Relaxed crystal structures

YCrO3 (Pnma), relaxed in r2SCAN:
{"group": "Pnma", "cell": {"a": 5.527, "b": 7.537, "c": 5.239}, "sites": [["Y", "4c", 0.0675, 0.25, 0.9821], ["Cr", "4b", 0, 0, 0.5], ["O", "4c", 0.4648, 0.25, 0.1055], ["O", "8d", 0.3013, 0.0538, 0.6938]]}

Y2Tc2O7 (Fd-3m), relaxed in r2SCAN:
{"group": "Fd-3m", "origin": 2, "cell": {"a": 10.221}, "sites": [["Y", "16d", 0.5, 0.5, 0.5], ["Tc", "16c", 0, 0, 0], ["O", "48f", 0.3364, 0.125, 0.125], ["O", "8b", 0.375, 0.375, 0.375]]}

Y2Mo2O7 (Fd-3m), relaxed in r2SCAN:
{"group": "Fd-3m", "origin": 2, "cell": {"a": 10.267}, "sites": [["Y", "16d", 0.5, 0.5, 0.5], ["Mo", "16c", 0, 0, 0], ["O", "48f", 0.3368, 0.125, 0.125], ["O", "8b", 0.375, 0.375, 0.375]]}

YMnO3 (Pnma), relaxed in r2SCAN:
{"group": "Pnma", "cell": {"a": 5.819, "b": 7.374, "c": 5.268}, "sites": [["Y", "4c", 0.0834, 0.25, 0.982], ["Mn", "4b", 0, 0, 0.5], ["O", "4c", 0.4619, 0.25, 0.1129], ["O", "8d", 0.3259, 0.0538, 0.7021]]}

Y2MnFeO6 (P21/c), relaxed in r2SCAN:
{"group": "P2_1/c", "cell": {"a": 7.503, "b": 5.27, "c": 5.682, "beta": 89.5}, "sites": [["Y", "4e", 0.2487, 0.9814, 0.0758], ["Mn", "2c", 0, 0.5, 0], ["Fe", "2d", 0.5, 0.5, 0], ["O", "4e", 0.2472, 0.1118, 0.4621], ["O", "4e", 0.0555, 0.7029, 0.3209], ["O", "4e", 0.4441, 0.6916, 0.3061]]}

Y4MnFe3O12 (P21/c), relaxed in r2SCAN:
{"group": "P2_1/n", "cell": {"a": 15.063, "b": 5.26, "c": 5.654, "beta": 89.62}, "sites": [["Y", "4e", 0.1246, 0.9811, 0.0753], ["Y", "4e", 0.6245, 0.9799, 0.0732], ["Mn", "2c", 0, 0.5, 0], ["Fe", "2d", 0, 0, 0.5], ["Fe", "4e", 0.2501, 0.5024, -0.0001], ["O", "4e", 0.1255, 0.1127, 0.4622], ["O", "4e", 0.6219, 0.1102, 0.4613], ["O", "4e", 0.0293, 0.6966, 0.3153], ["O", "4e", 0.5273, 0.6992, 0.3172], ["O", "4e", 0.2224, 0.6925, 0.3067], ["O", "4e", 0.7215, 0.6909, 0.3049]]}

Y4MnFe3O12 (P21/c), relaxed in HSE06:
{"group": "P2_1/n", "cell": {"a": 15.068, "b": 5.268, "c": 5.642, "beta": 89.58}, "sites": [["Y", "4e", 0.1243, 0.9822, 0.0742], ["Y", "4e", 0.6245, 0.98, 0.0719], ["Mn", "2c", 0, 0.5, 0], ["Fe", "2d", 0, 0, 0.5], ["Fe", "4e", 0.25, 0.5028, 0.0001], ["O", "4e", 0.1257, 0.1147, 0.4608], ["O", "4e", 0.6219, 0.1104, 0.4598], ["O", "4e", 0.0301, 0.7002, 0.3184], ["O", "4e", 0.5274, 0.6991, 0.3169], ["O", "4e", 0.2221, 0.694, 0.3062], ["O", "4e", 0.7211, 0.6911, 0.3048]]}

Y4Fe3PdO12 (P21/c), relaxed in r2SCAN:
{"group": "P2_1/n", "cell": {"a": 15.11, "b": 5.284, "c": 5.709, "beta": 89.56}, "sites": [["Y", "4e", 0.1249, 0.9746, 0.0774], ["Y", "4e", 0.6249, 0.983, 0.0768], ["Pd", "2c", 0, 0.5, 0], ["Fe", "2d", 0, 0, 0.5], ["Fe", "4e", 0.2517, 0.4989, -0.0005], ["O", "4e", 0.1259, 0.1138, 0.4585], ["O", "4e", 0.6267, 0.121, 0.4576], ["O", "4e", 0.029, 0.6993, 0.327], ["O", "4e", 0.529, 0.682, 0.3086], ["O", "4e", 0.2208, 0.6898, 0.3065], ["O", "4e", 0.7212, 0.6947, 0.3057]]}

Y2NiFeO6 (P21/c), relaxed in r2SCAN:
{"group": "P2_1/n", "cell": {"a": 5.221, "b": 5.675, "c": 7.338, "beta": 90.83}, "sites": [["Y", "4e", 0.9777, 0.08, 0.25], ["Ni", "2b", 0.5, 0, 0], ["Fe", "2c", 0, 0.5, 0], ["O", "4e", 0.1035, 0.4699, 0.2431], ["O", "4e", 0.6978, 0.317, 0.0498], ["O", "4e", 0.6899, 0.3079, 0.445]]}

YFeO3 (Pnma), relaxed in r2SCAN:
{"group": "Pnma", "cell": {"a": 5.601, "b": 7.6, "c": 5.269}, "sites": [["Y", "4c", 0.0701, 0.25, 0.9809], ["Fe", "4b", 0, 0, 0.5], ["O", "4c", 0.4604, 0.25, 0.1115], ["O", "8d", 0.3046, 0.0573, 0.6927]]}

Y4MnFe3O12 (P-1), relaxed in r2SCAN:
{"group": "P-1", "cell": {"a": 7.537, "b": 5.261, "c": 5.652, "alpha": 88.91, "beta": 89.63, "gamma": 89.83}, "sites": [["Y", "2i", 0.2491, 0.9773, 0.0752], ["Y", "2i", 0.2493, 0.5159, 0.5729], ["Mn", "1c", 0, 0.5, 0], ["Fe", "1b", 0, 0, 0.5], ["Fe", "1e", 0.5, 0.5, 0], ["Fe", "1f", 0.5, 0, 0.5], ["O", "2i", 0.2508, 0.111, 0.4608], ["O", "2i", 0.2445, 0.388, 0.9624], ["O", "2i", 0.0578, 0.6966, 0.3149], ["O", "2i", 0.0553, 0.8004, 0.8167], ["O", "2i", 0.445, 0.6912, 0.3048], ["O", "2i", 0.4425, 0.8079, 0.8066]]}
